Relaxed structures from a DFT study of cyclo[CH(SiH3)CHCHCHCH] adsorbed on Si/Ti-terminated C54-TiSi2(131) (axes a < b < c)

They can include metastable forms and reference structures, such as a clean host or a free molecule. Learned potentials proposed many of the starting structures, and made any amorphous part.

A slab (C5H8Si49Ti24), relaxed in rev-vdW-DF2 with the first 36 atoms held:
86
Lattice="11.2998 0 0 -0.3276 9.7828 0 0 0 25" pbc="T T F"
Ti 2.534 0.134 6.02
Si -0.004 1.211 6
Si 8.731 2.317 6.04
Ti 6.192 3.394 6.02
Si 3.653 4.472 6
Si 1.088 5.578 6.04
Ti 9.849 6.655 6.02
Si 7.311 7.733 6
Si 4.746 8.839 6.04
Si 6.667 0.95 6.575
Si 4.103 2.057 6.615
Ti 1.564 3.134 6.596
Si 10.325 4.211 6.575
Si 7.76 5.317 6.615
Ti 5.221 6.395 6.596
Si 2.682 7.472 6.575
Si 0.117 8.578 6.615
Ti 8.879 9.656 6.596
Si 4.083 0.167 8.302
Si 1.518 1.274 8.342
Ti 10.279 2.351 8.322
Si 7.74 3.428 8.302
Si 5.175 4.535 8.342
Ti 2.636 5.612 8.322
Si 0.098 6.689 8.302
Si 8.832 7.796 8.342
Ti 6.294 8.873 8.322
Si 8.189 1.013 8.918
Ti 5.651 2.09 8.898
Si 3.112 3.168 8.878
Si 0.547 4.274 8.918
Ti 9.308 5.351 8.898
Si 6.769 6.428 8.878
Si 4.204 7.535 8.918
Ti 1.666 8.612 8.898
Si 10.427 9.69 8.878
Ti 3.05 1.319 10.637
Si 0.528 2.39 10.624
Si 4.176 5.653 10.624
Si 7.828 8.922 10.646
Si 5.602 0.238 10.666
Si 9.263 3.508 10.672
Ti 6.703 4.587 10.675
Si 1.616 6.777 10.678
Ti 10.352 7.858 10.678
Si 7.186 2.13 11.169
Ti 2.096 4.307 11.187
Si 10.869 5.429 11.177
Ti 5.741 7.559 11.212
Si 3.237 8.664 11.178
Ti 9.74 1.036 11.275
Si 4.597 3.258 11.25
Si 8.257 6.534 11.285
Si 0.639 9.771 11.264
Si 4.624 1.269 12.804
Ti 10.846 3.58 12.903
Si 8.284 4.552 12.882
Ti 3.16 6.803 12.877
Si 0.684 7.794 12.93
Ti 7.09 0.329 12.974
Si 2.059 2.48 12.961
Si 5.658 5.724 13.008
Si 9.274 8.947 12.983
Si 0.119 0.984 13.406
Si 8.789 2.211 13.408
Ti 2.225 9.768 13.445
Ti 6.209 3.197 13.478
Si 3.619 4.341 13.451
Si 1.159 5.399 13.482
Ti 9.857 6.467 13.511
Si 7.246 7.577 13.52
Si 4.743 8.621 13.528
H 10.958 3.088 14.66
C 6.971 1.638 15.212
C 8.47 1.951 15.294
Si 10.08 4.393 15.277
H 9.515 5.935 15.31
H 6.582 0.634 15.44
C 6.284 2.813 15.679
H 9.092 1.175 15.764
H 5.196 2.893 15.79
C 7.171 3.875 15.844
C 8.582 3.36 15.959
H 6.872 4.873 16.165
H 11.012 4.595 16.437
H 8.804 3.251 17.043

A slab (C5H8Si49Ti24), relaxed in rev-vdW-DF2 with the first 36 atoms held:
86
Lattice="11.2998 0 0 -0.3276 9.7828 0 0 0 25" pbc="T T F"
Ti 2.534 0.134 6.02
Si -0.004 1.211 6
Si 8.731 2.317 6.04
Ti 6.192 3.394 6.02
Si 3.653 4.472 6
Si 1.088 5.578 6.04
Ti 9.849 6.655 6.02
Si 7.311 7.733 6
Si 4.746 8.839 6.04
Si 6.667 0.95 6.575
Si 4.103 2.057 6.615
Ti 1.564 3.134 6.596
Si 10.325 4.211 6.575
Si 7.76 5.317 6.615
Ti 5.221 6.395 6.596
Si 2.682 7.472 6.575
Si 0.117 8.578 6.615
Ti 8.879 9.656 6.596
Si 4.083 0.167 8.302
Si 1.518 1.274 8.342
Ti 10.279 2.351 8.322
Si 7.74 3.428 8.302
Si 5.175 4.535 8.342
Ti 2.636 5.612 8.322
Si 0.098 6.689 8.302
Si 8.832 7.796 8.342
Ti 6.294 8.873 8.322
Si 8.189 1.013 8.918
Ti 5.651 2.09 8.898
Si 3.112 3.168 8.878
Si 0.547 4.274 8.918
Ti 9.308 5.351 8.898
Si 6.769 6.428 8.878
Si 4.204 7.535 8.918
Ti 1.666 8.612 8.898
Si 10.427 9.69 8.878
Si 0.513 2.402 10.647
Ti 6.708 4.58 10.637
Si 4.185 5.652 10.624
Si 7.833 8.915 10.624
Si 5.601 0.255 10.678
Ti 3.038 1.336 10.678
Si 9.259 3.5 10.666
Si 1.621 6.769 10.673
Ti 10.361 7.849 10.675
Ti 9.726 1.037 11.212
Si 7.222 2.143 11.178
Si 10.844 5.391 11.169
Si 8.254 6.519 11.249
Ti 5.754 7.569 11.187
Si 3.227 8.691 11.178
Si 0.941 0.013 11.285
Si 4.623 3.25 11.265
Ti 2.098 4.297 11.274
Si 8.28 4.532 12.804
Ti 7.145 0.281 12.878
Si 4.669 1.272 12.929
Ti 3.203 6.842 12.903
Si 0.642 7.814 12.881
Si 1.959 2.427 12.983
Ti 10.747 3.592 12.976
Si 5.716 5.741 12.96
Si 9.315 8.987 13.008
Ti 6.209 3.247 13.445
Si 3.776 4.246 13.407
Si 1.148 5.473 13.409
Si 7.277 7.603 13.45
Si 11.231 1.057 13.52
Si 8.728 2.099 13.528
Ti 9.866 6.459 13.477
Si 4.816 8.661 13.482
Ti 2.214 9.729 13.511
H 3.32 6.351 14.662
C 10.623 4.903 15.211
C 0.823 5.213 15.294
Si 2.437 7.655 15.277
H 1.872 9.197 15.309
H 10.232 3.901 15.444
C 9.94 6.081 15.681
H 1.443 4.435 15.764
H 8.852 6.165 15.79
C 10.829 7.14 15.848
C 0.939 6.622 15.959
H 10.532 8.139 16.169
H 3.367 7.859 16.439
H 1.164 6.512 17.043

A slab (C5H8Si49Ti24), relaxed in rev-vdW-DF2 with the first 36 atoms held:
86
Lattice="11.2998 0 0 -0.3276 9.7828 0 0 0 25" pbc="T T F"
Ti 2.534 0.134 6.02
Si -0.004 1.211 6
Si 8.731 2.317 6.04
Ti 6.192 3.394 6.02
Si 3.653 4.472 6
Si 1.088 5.578 6.04
Ti 9.849 6.655 6.02
Si 7.311 7.733 6
Si 4.746 8.839 6.04
Si 6.667 0.95 6.575
Si 4.103 2.057 6.615
Ti 1.564 3.134 6.596
Si 10.325 4.211 6.575
Si 7.76 5.317 6.615
Ti 5.221 6.395 6.596
Si 2.682 7.472 6.575
Si 0.117 8.578 6.615
Ti 8.879 9.656 6.596
Si 4.083 0.167 8.302
Si 1.518 1.274 8.342
Ti 10.279 2.351 8.322
Si 7.74 3.428 8.302
Si 5.175 4.535 8.342
Ti 2.636 5.612 8.322
Si 0.098 6.689 8.302
Si 8.832 7.796 8.342
Ti 6.294 8.873 8.322
Si 8.189 1.013 8.918
Ti 5.651 2.09 8.898
Si 3.112 3.168 8.878
Si 0.547 4.274 8.918
Ti 9.308 5.351 8.898
Si 6.769 6.428 8.878
Si 4.204 7.535 8.918
Ti 1.666 8.612 8.898
Si 10.427 9.69 8.878
Si 0.519 2.392 10.644
Si 4.176 5.654 10.62
Si 7.84 8.905 10.606
Si 5.583 0.251 10.678
Ti 3.053 1.33 10.678
Si 9.251 3.518 10.699
Ti 6.697 4.596 10.651
Si 1.623 6.768 10.675
Ti 10.364 7.84 10.672
Si 7.197 2.143 11.159
Ti 2.101 4.299 11.181
Si 10.879 5.397 11.19
Ti 5.748 7.569 11.201
Si 3.239 8.665 11.182
Ti 9.735 1.023 11.251
Si 4.612 3.263 11.29
Si 8.268 6.52 11.256
Si 0.638 9.766 11.269
Ti 7.127 0.244 12.855
Si 4.683 1.286 12.906
Si 8.246 4.614 12.91
Si 5.635 5.731 12.946
Ti 3.155 6.802 12.89
Si 0.698 7.788 12.92
Si 1.994 2.499 12.993
Ti 10.748 3.558 12.982
Si 9.272 8.942 12.97
Si 8.59 2.182 13.323
Si 0.077 0.963 13.417
Ti 2.227 9.782 13.444
Si 3.609 4.314 13.475
Si 1.165 5.344 13.479
Ti 9.878 6.478 13.475
Si 7.255 7.563 13.516
Si 4.765 8.625 13.534
Ti 6.201 3.279 13.563
H 10.664 3.055 14.75
Si 10.166 4.554 15.336
H 9.862 6.168 15.348
H 6.826 5.36 15.689
H 5.328 3.157 15.851
C 6.423 3.196 15.949
C 7.193 4.349 15.857
C 8.557 4.055 16.372
H -0.111 4.614 16.43
C 7.252 2.125 16.486
H 6.921 1.096 16.62
C 8.49 2.622 16.765
H 9.331 2.059 17.166
H 8.768 4.723 17.233
